Relaxed point defects in Be2Ge2As3P (C2)

Each is one defect in a periodic cell, named by the atoms that it adds and removes. Nearby atoms may have rearranged, and its site needn't be the most stable one. Unless it was free, the lattice is the bulk crystal's, which may come from another functional.

As in place of one Be atom (As19Be11Ge12P6, charge -1), loosely relaxed in r2SCAN:
48
Lattice="5.9919 8.0244 -0.0083 5.9919 -8.0244 -0.0083 4.7479 0 -9.5721" pbc="T T T"
As 10.841 -3.897 -9.545
As 10.757 1.419 -9.521
Be 14.849 -0.081 -9.051
Be 9.018 -2.719 -8.91
Be 8.973 2.674 -8.905
As 7.258 1.274 -8.56
As 13.209 -1.422 -8.495
As 13.181 4.014 -8.528
P 9.199 -6.395 -7.905
Ge 11.276 5.301 -7.815
Ge 11.348 -0.1 -7.723
Ge 11.369 -5.515 -7.646
P 9.609 -1.562 -7.177
P 9.552 3.854 -7.169
Ge 7.863 -0.099 -6.666
Ge 7.652 -5.376 -6.594
Ge 7.819 5.313 -6.525
As 6.024 -1.455 -5.873
As 4.534 0.556 -5.877
As 11.854 1.251 -5.784
As 5.942 3.989 -5.794
Be 10.178 -2.699 -5.436
Be 10.143 2.669 -5.431
As 8.345 1.433 -4.852
As 8.373 -3.912 -4.77
As 8.493 6.793 -4.716
Be 6.567 -2.716 -4.065
Be 12.641 -0.042 -4.121
Be 6.649 2.717 -4.099
As 10.882 -1.401 -3.762
As 10.819 3.946 -3.7
As 4.946 1.399 -3.563
Ge 8.946 -0.071 -3.066
Ge 8.935 -5.418 -2.939
Ge 8.9 5.233 -2.933
P 7.187 -6.87 -2.384
P 7.198 -1.505 -2.404
P 7.179 3.776 -2.319
Ge 5.425 -5.419 -1.759
Ge 5.424 5.258 -1.817
Ge 5.414 -0.126 -1.747
As 9.474 1.266 -1.133
As 3.512 -1.431 -1.006
As 3.519 3.995 -1.028
Be 7.789 -2.654 -0.68
Be 1.796 -0.015 -0.66
Be 7.775 2.633 -0.617
As 5.959 6.83 -0.024

As in place of one Be atom (As19Be11Ge12P6, charge -3), relaxed in r2SCAN:
48
Lattice="5.9919 8.0244 -0.0083 5.9919 -8.0244 -0.0083 4.7479 0 -9.5721" pbc="T T T"
As 10.81 1.414 -9.398
Be 15.026 -0.176 -9.213
Be 9.025 -2.739 -8.873
Be 9.033 2.672 -8.84
As 7.36 1.222 -8.574
As 13.277 -1.378 -8.487
As 7.349 -4.212 -8.414
P 9.491 -6.461 -8.2
Ge 11.472 -5.408 -7.992
Ge 11.433 5.225 -7.706
Ge 11.388 -0.091 -7.637
P 9.605 -1.556 -7.147
P 9.568 3.872 -7.143
Ge 7.757 -0.175 -6.633
Ge 7.759 5.263 -6.526
Ge 7.68 -5.408 -6.281
As 9.468 -6.939 -5.991
As 5.838 3.828 -5.876
As 5.781 -1.296 -5.829
As 11.753 1.265 -5.68
Be 10.13 -2.76 -5.423
Be 10.067 2.678 -5.424
As 8.298 1.409 -4.887
As 8.467 6.785 -4.756
As 8.274 -3.767 -4.599
Be 6.477 -2.561 -4.072
Be 12.62 -0.057 -4.087
Be 6.533 2.557 -4.104
As 10.901 -1.467 -3.744
As 10.793 3.99 -3.74
As 4.837 1.194 -3.635
Ge 8.937 -0.105 -3.132
Ge 9.005 -5.398 -2.908
Ge 8.835 5.196 -2.93
P 7.224 -6.866 -2.373
P 7.166 -1.437 -2.378
P 7.17 3.625 -2.324
Ge 5.442 -5.408 -1.851
Ge 5.472 5.152 -1.819
Ge 5.419 -0.033 -1.652
As 9.518 1.212 -1.223
As 3.536 -1.473 -0.99
As 3.546 3.983 -0.962
Be 7.86 -2.577 -0.704
Be 1.834 -0.056 -0.662
Be 7.819 2.545 -0.579
As 6.113 -3.788 -0.124
As 6.081 6.666 -0.036

As in place of one Be atom (As19Be11Ge12P6, charge -2, atomic moments summing to 0.5 μB), loosely relaxed in r2SCAN:
48
Lattice="5.9919 8.0244 -0.0083 5.9919 -8.0244 -0.0083 4.7479 0 -9.5721" pbc="T T T"
As 10.84 -3.905 -9.542
As 10.774 1.418 -9.489
Be 14.833 -0.093 -9.069
Be 9.011 -2.717 -8.91
Be 8.984 2.667 -8.892
As 7.267 1.268 -8.556
As 13.199 -1.428 -8.485
As 13.169 4.026 -8.538
P 9.155 -6.372 -7.983
Ge 11.282 5.322 -7.793
Ge 11.34 -0.093 -7.697
Ge 11.354 -5.542 -7.638
P 9.59 -1.559 -7.168
P 9.557 3.862 -7.164
Ge 7.66 -5.365 -6.602
Ge 7.816 -0.116 -6.647
Ge 7.82 5.318 -6.508
As 4.424 0.679 -5.921
As 5.955 -1.439 -5.83
As 11.87 1.256 -5.76
As 5.935 3.976 -5.794
Be 10.177 -2.7 -5.438
Be 10.152 2.666 -5.432
As 8.348 1.435 -4.853
As 8.365 -3.883 -4.774
As 8.513 6.817 -4.722
Be 6.578 -2.719 -4.069
Be 12.645 -0.041 -4.106
Be 6.641 2.706 -4.094
As 10.89 -1.407 -3.762
As 10.829 3.944 -3.704
As 4.976 1.345 -3.58
Ge 8.94 -0.087 -3.083
Ge 8.97 -5.442 -2.976
Ge 8.915 5.247 -2.934
P 7.195 -6.876 -2.38
P 7.218 -1.545 -2.391
P 7.188 3.779 -2.329
Ge 5.43 -5.43 -1.763
Ge 5.425 5.252 -1.816
Ge 5.476 -0.111 -1.729
As 9.462 1.254 -1.158
As 3.542 -1.412 -1.007
As 3.534 3.966 -1.034
Be 7.808 -2.681 -0.672
Be 1.808 -0.013 -0.658
Be 7.778 2.635 -0.623
As 5.96 6.834 -0.022

As in place of one Be atom (As19Be11Ge12P6, atomic moments summing to 0.5 μB), loosely relaxed in r2SCAN:
48
Lattice="5.9919 8.0244 -0.0083 5.9919 -8.0244 -0.0083 4.7479 0 -9.5721" pbc="T T T"
As 10.749 1.421 -9.523
Be 14.881 -0.013 -9.049
Be 8.957 -2.67 -8.927
Be 8.945 2.667 -8.929
As 7.199 1.293 -8.555
As 13.183 3.993 -8.59
As 13.211 -1.377 -8.515
Ge 11.327 -5.339 -7.866
Ge 11.28 5.259 -7.853
Ge 11.331 -0.089 -7.727
P 9.395 -6.577 -7.604
P 9.567 -1.534 -7.19
P 9.542 3.833 -7.201
Ge 7.701 -5.352 -6.64
Ge 7.803 -0.085 -6.65
Ge 7.782 5.264 -6.599
As 6.066 -1.588 -5.891
As 5.88 3.961 -5.866
As 11.884 1.288 -5.823
As 4.345 0.264 -5.631
Be 10.149 -2.68 -5.461
Be 10.142 2.671 -5.464
As 8.373 -3.912 -4.783
As 8.346 1.442 -4.85
As 8.347 6.715 -4.725
Be 6.628 2.704 -4.158
Be 6.594 -2.75 -4.058
Be 12.593 0 -4.135
As 10.868 -1.388 -3.783
As 10.814 3.953 -3.738
As 4.935 1.43 -3.491
Ge 8.938 -0.071 -3.059
Ge 8.914 -5.405 -2.94
Ge 8.907 5.217 -2.927
P 7.172 -6.866 -2.395
P 7.191 -1.494 -2.421
P 7.153 3.775 -2.374
Ge 5.402 -5.425 -1.812
Ge 5.41 5.268 -1.843
Ge 5.421 -0.116 -1.733
As 9.465 1.28 -1.133
As 3.488 -1.395 -1.035
As 3.506 4.008 -1.036
Be 7.798 -2.618 -0.695
Be 1.763 -0.004 -0.667
Be 7.748 2.621 -0.662
As 6.013 -3.813 -0.084
As 5.954 6.816 -0.04

As in place of one Be atom (As19Be11Ge12P6, charge +3), relaxed in HSE06:
48
Lattice="5.9919 8.0244 -0.0083 5.9919 -8.0244 -0.0083 4.7479 0 -9.5721" pbc="T T T"
Be 14.95 -0.054 -8.969
Be 8.967 -2.674 -8.912
Be 8.963 2.665 -8.941
As 13.21 -1.37 -8.563
As 7.238 1.292 -8.561
As 13.239 3.964 -8.559
Ge 11.287 5.219 -7.864
Ge 11.4 -5.375 -7.794
Ge 11.322 -0.074 -7.782
P 9.522 -6.767 -7.296
P 9.566 -1.509 -7.198
P 9.555 3.811 -7.197
Ge 7.78 5.234 -6.705
Ge 7.706 -5.384 -6.579
Ge 7.867 -0.005 -6.637
As 6.054 -1.505 -5.916
As 11.852 1.291 -5.856
As 5.888 3.994 -5.839
Be 10.155 -2.648 -5.465
Be 10.141 2.676 -5.451
As 4.167 -0.013 -5.429
As 8.369 -3.87 -4.817
As 8.383 1.444 -4.777
As 8.207 6.677 -4.751
Be 6.647 2.711 -4.186
Be 6.574 -2.7 -4.062
Be 12.524 0.069 -4.124
As 10.849 -1.382 -3.758
As 10.854 3.946 -3.752
As 4.879 1.413 -3.583
Ge 8.842 -5.364 -2.965
Ge 8.965 -0.075 -2.971
Ge 8.986 5.21 -2.918
P 7.157 -6.856 -2.387
P 7.201 -1.513 -2.398
P 7.163 3.831 -2.404
Ge 5.399 -5.428 -1.806
Ge 5.432 -0.142 -1.753
Ge 5.403 5.275 -1.841
As 9.509 1.297 -1.051
As 3.524 3.975 -1.052
As 3.5 -1.389 -1.037
Be 7.773 -2.685 -0.67
Be 1.779 -0.005 -0.667
Be 7.773 2.661 -0.677
As 5.983 -3.9 -0.016
As 5.997 1.45 -0.012
As 5.998 6.79 -0.04

As in place of one Be atom (As19Be11Ge12P6, charge +2, atomic moments summing to 0.5 μB), relaxed in HSE06:
48
Lattice="5.9919 8.0244 -0.0083 5.9919 -8.0244 -0.0083 4.7479 0 -9.5721" pbc="T T T"
As 10.748 1.439 -9.568
Be 14.933 -0.021 -9.008
Be 8.96 -2.663 -8.929
Be 8.964 2.672 -8.947
As 13.217 -1.363 -8.555
As 7.227 1.306 -8.573
As 13.214 3.984 -8.575
Ge 11.284 5.25 -7.86
Ge 11.372 -5.346 -7.841
Ge 11.329 -0.076 -7.768
P 9.499 -6.689 -7.417
P 9.565 -1.506 -7.205
P 9.554 3.826 -7.206
Ge 7.846 -0.016 -6.656
Ge 7.771 5.236 -6.684
Ge 7.717 -5.366 -6.619
As 11.869 -4.042 -5.872
As 6.067 -1.512 -5.909
As 11.873 1.297 -5.857
Be 10.147 -2.655 -5.471
As 4.14 0.005 -5.46
Be 10.15 2.681 -5.467
As 8.372 -3.888 -4.814
As 8.378 1.453 -4.813
As 8.173 6.632 -4.717
Be 6.643 2.716 -4.188
Be 6.588 -2.706 -4.074
Be 12.524 0.051 -4.128
As 10.833 -1.373 -3.768
As 10.845 3.958 -3.761
As 4.911 1.424 -3.562
Ge 8.877 -5.378 -2.965
Ge 8.946 -0.06 -3.006
Ge 8.962 5.205 -2.916
P 7.162 -6.852 -2.399
P 7.2 -1.498 -2.412
P 7.155 3.816 -2.4
Ge 5.4 -5.418 -1.823
Ge 5.431 -0.124 -1.758
Ge 5.403 5.28 -1.85
As 9.49 1.306 -1.088
As 3.518 3.991 -1.054
As 3.497 -1.376 -1.048
Be 7.784 -2.653 -0.689
Be 1.773 0.005 -0.676
Be 7.758 2.658 -0.675
As 5.992 -3.857 -0.06
As 5.984 6.805 -0.049

As in place of one Be atom (As19Be11Ge12P6, charge +1), relaxed in HSE06:
48
Lattice="5.9919 8.0244 -0.0083 5.9919 -8.0244 -0.0083 4.7479 0 -9.5721" pbc="T T T"
As 10.754 1.419 -9.54
Be 14.916 -0.001 -9.044
Be 8.96 -2.661 -8.929
Be 8.968 2.67 -8.939
As 7.218 1.313 -8.575
As 13.193 3.999 -8.574
As 13.227 -1.367 -8.533
Ge 11.352 -5.317 -7.879
Ge 11.28 5.277 -7.845
Ge 11.337 -0.088 -7.74
P 9.475 -6.601 -7.557
P 9.561 -1.51 -7.195
P 9.557 3.835 -7.203
Ge 7.82 -0.031 -6.659
Ge 7.736 -5.36 -6.649
Ge 7.773 5.237 -6.645
As 6.058 -1.518 -5.879
As 5.872 3.966 -5.874
As 11.902 1.292 -5.844
Be 10.144 -2.668 -5.464
As 4.11 0.025 -5.484
Be 10.166 2.677 -5.471
As 8.377 -3.911 -4.803
As 8.378 1.457 -4.842
As 8.186 6.597 -4.666
Be 6.637 2.703 -4.181
Be 6.602 -2.72 -4.071
Be 12.542 0.024 -4.12
As 10.83 -1.372 -3.771
As 10.842 3.957 -3.754
As 4.936 1.405 -3.531
Ge 8.911 -5.398 -2.956
Ge 8.934 -0.048 -3.036
Ge 8.946 5.18 -2.892
P 7.17 -6.855 -2.396
P 7.209 -1.492 -2.418
P 7.144 3.783 -2.388
Ge 5.403 -5.417 -1.817
Ge 5.407 5.276 -1.849
Ge 5.436 -0.123 -1.744
As 9.47 1.304 -1.113
As 3.497 -1.377 -1.041
As 3.52 3.996 -1.048
Be 7.805 -2.629 -0.699
Be 1.771 0.005 -0.673
Be 7.743 2.648 -0.659
As 6.011 -3.811 -0.092
As 5.971 6.814 -0.049

As in place of one Be atom (As19Be11Ge12P6, atomic moments summing to 0.4 μB), relaxed in HSE06:
48
Lattice="5.9919 8.0244 -0.0083 5.9919 -8.0244 -0.0083 4.7479 0 -9.5721" pbc="T T T"
As 10.751 1.419 -9.526
Be 14.875 -0.016 -9.052
Be 8.959 -2.67 -8.929
Be 8.946 2.662 -8.926
As 7.194 1.293 -8.558
As 13.181 3.996 -8.587
As 13.205 -1.383 -8.522
Ge 11.319 -5.344 -7.858
Ge 11.273 5.259 -7.849
Ge 11.334 -0.087 -7.729
P 9.377 -6.577 -7.609
P 9.571 -1.526 -7.192
P 9.538 3.832 -7.199
Ge 7.805 -0.081 -6.657
Ge 7.687 -5.35 -6.641
Ge 7.777 5.263 -6.603
As 6.08 -1.593 -5.886
As 5.875 3.96 -5.86
As 11.879 1.283 -5.821
As 4.393 0.273 -5.643
Be 10.147 -2.678 -5.459
Be 10.138 2.668 -5.464
As 8.344 1.436 -4.852
As 8.377 -3.921 -4.782
As 8.356 6.725 -4.747
Be 6.628 2.705 -4.15
Be 6.598 -2.755 -4.057
Be 12.598 -0.002 -4.134
As 10.864 -1.384 -3.781
As 10.813 3.952 -3.744
As 4.942 1.43 -3.473
Ge 8.939 -0.068 -3.058
Ge 8.915 -5.407 -2.932
Ge 8.919 5.238 -2.939
P 7.167 -6.863 -2.392
P 7.197 -1.499 -2.415
P 7.164 3.795 -2.38
Ge 5.392 -5.425 -1.817
Ge 5.409 5.267 -1.844
Ge 5.423 -0.126 -1.726
As 9.46 1.281 -1.129
As 3.485 -1.391 -1.032
As 3.51 4.004 -1.032
Be 7.793 -2.63 -0.692
Be 1.757 -0.005 -0.666
Be 7.747 2.632 -0.664
As 6.008 -3.825 -0.084
As 5.948 6.812 -0.039

As in place of one Be atom (As19Be11Ge12P6, charge -1), relaxed in HSE06:
48
Lattice="5.9919 8.0244 -0.0083 5.9919 -8.0244 -0.0083 4.7479 0 -9.5721" pbc="T T T"
As 10.837 -3.902 -9.539
As 10.753 1.414 -9.528
Be 14.849 -0.075 -9.053
Be 9.019 -2.714 -8.91
Be 8.975 2.676 -8.902
As 7.256 1.276 -8.565
As 13.209 -1.425 -8.499
As 13.187 4.014 -8.525
P 9.214 -6.395 -7.911
Ge 11.274 5.304 -7.811
Ge 11.372 -5.512 -7.651
Ge 11.346 -0.099 -7.728
P 9.605 -1.553 -7.174
P 9.548 3.859 -7.166
Ge 7.851 -0.092 -6.665
Ge 7.659 -5.379 -6.599
Ge 7.81 5.313 -6.522
As 6.021 -1.454 -5.862
As 4.552 0.562 -5.861
As 11.86 1.247 -5.787
As 5.931 3.987 -5.797
Be 10.173 -2.695 -5.433
Be 10.149 2.667 -5.435
As 8.35 1.435 -4.854
As 8.372 -3.915 -4.773
As 8.492 6.789 -4.72
Be 6.567 -2.719 -4.062
Be 12.642 -0.049 -4.123
Be 6.651 2.718 -4.101
As 10.876 -1.394 -3.761
As 10.813 3.946 -3.703
As 4.959 1.398 -3.547
Ge 8.944 -0.066 -3.063
Ge 8.936 -5.419 -2.94
Ge 8.897 5.241 -2.94
P 7.185 -6.871 -2.39
P 7.204 -1.509 -2.401
P 7.186 3.779 -2.322
Ge 5.426 -5.418 -1.759
Ge 5.429 5.258 -1.825
Ge 5.414 -0.141 -1.744
As 9.473 1.271 -1.128
As 3.502 -1.433 -1.007
As 3.526 3.991 -1.028
Be 7.787 -2.664 -0.677
Be 1.79 -0.014 -0.663
Be 7.769 2.636 -0.613
As 5.955 6.826 -0.028

As in place of one Be atom (As19Be11Ge12P6, charge -2, atomic moments summing to 0.4 μB), loosely relaxed in HSE06:
48
Lattice="5.9919 8.0244 -0.0083 5.9919 -8.0244 -0.0083 4.7479 0 -9.5721" pbc="T T T"
As 10.839 -3.918 -9.529
As 10.77 1.411 -9.495
Be 14.826 -0.086 -9.074
Be 9.017 -2.713 -8.907
Be 8.987 2.667 -8.889
As 7.268 1.266 -8.557
As 13.202 -1.436 -8.488
As 13.171 4.03 -8.541
P 9.161 -6.366 -7.999
Ge 11.283 5.326 -7.785
Ge 11.345 -0.097 -7.702
Ge 11.368 -5.548 -7.621
P 9.589 -1.549 -7.162
P 9.558 3.866 -7.161
Ge 7.657 -5.367 -6.613
Ge 7.805 -0.116 -6.645
Ge 7.82 5.318 -6.504
As 4.407 0.703 -5.944
As 5.949 -1.434 -5.818
As 11.873 1.25 -5.764
As 5.933 3.983 -5.791
Be 10.173 -2.697 -5.431
Be 10.155 2.665 -5.433
As 8.349 1.432 -4.858
As 8.369 -3.9 -4.775
As 8.515 6.818 -4.724
Be 6.586 -2.723 -4.071
Be 12.649 -0.047 -4.106
Be 6.64 2.706 -4.093
As 10.884 -1.4 -3.756
As 10.827 3.947 -3.708
As 4.979 1.337 -3.58
Ge 8.935 -0.086 -3.081
Ge 8.978 -5.445 -2.973
Ge 8.916 5.256 -2.941
P 7.198 -6.872 -2.383
P 7.22 -1.548 -2.387
P 7.195 3.786 -2.332
Ge 5.431 -5.425 -1.764
Ge 5.433 5.256 -1.814
Ge 5.468 -0.123 -1.729
As 9.462 1.258 -1.159
As 3.535 -1.417 -1.006
As 3.541 3.963 -1.033
Be 7.802 -2.693 -0.669
Be 1.803 -0.013 -0.659
Be 7.773 2.638 -0.621
As 5.955 6.833 -0.018

As in place of one Be atom (As19Be11Ge12P6, charge -3), relaxed in HSE06:
48
Lattice="5.9919 8.0244 -0.0083 5.9919 -8.0244 -0.0083 4.7479 0 -9.5721" pbc="T T T"
As 10.816 1.416 -9.398
Be 15.029 -0.172 -9.217
Be 9.025 -2.744 -8.872
Be 9.038 2.672 -8.847
As 7.373 1.219 -8.573
As 13.277 -1.38 -8.48
As 7.343 -4.207 -8.409
P 9.485 -6.45 -8.213
Ge 11.482 -5.416 -7.997
Ge 11.421 5.227 -7.707
Ge 11.384 -0.089 -7.634
P 9.602 -1.558 -7.145
P 9.564 3.864 -7.141
Ge 7.757 -0.173 -6.626
Ge 7.76 5.26 -6.518
Ge 7.659 -5.388 -6.274
As 9.454 -6.923 -6.002
As 5.834 3.816 -5.881
As 5.76 -1.284 -5.824
As 11.749 1.266 -5.674
Be 10.133 -2.761 -5.422
Be 10.063 2.676 -5.418
As 8.297 1.408 -4.883
As 8.477 6.791 -4.754
As 8.269 -3.755 -4.6
Be 6.473 -2.552 -4.072
Be 12.623 -0.061 -4.09
Be 6.531 2.551 -4.105
As 10.905 -1.47 -3.744
As 10.797 3.987 -3.736
As 4.84 1.177 -3.646
Ge 8.94 -0.106 -3.131
Ge 8.995 -5.407 -2.927
Ge 8.837 5.196 -2.933
P 7.219 -6.87 -2.372
P 7.168 -1.438 -2.372
P 7.174 3.626 -2.327
Ge 5.447 -5.406 -1.841
Ge 5.478 5.152 -1.816
Ge 5.425 -0.029 -1.65
As 9.521 1.214 -1.223
As 3.543 -1.475 -0.991
As 3.547 3.971 -0.977
Be 7.863 -2.583 -0.699
Be 1.843 -0.056 -0.662
Be 7.823 2.548 -0.577
As 6.116 -3.794 -0.113
As 6.087 6.67 -0.04
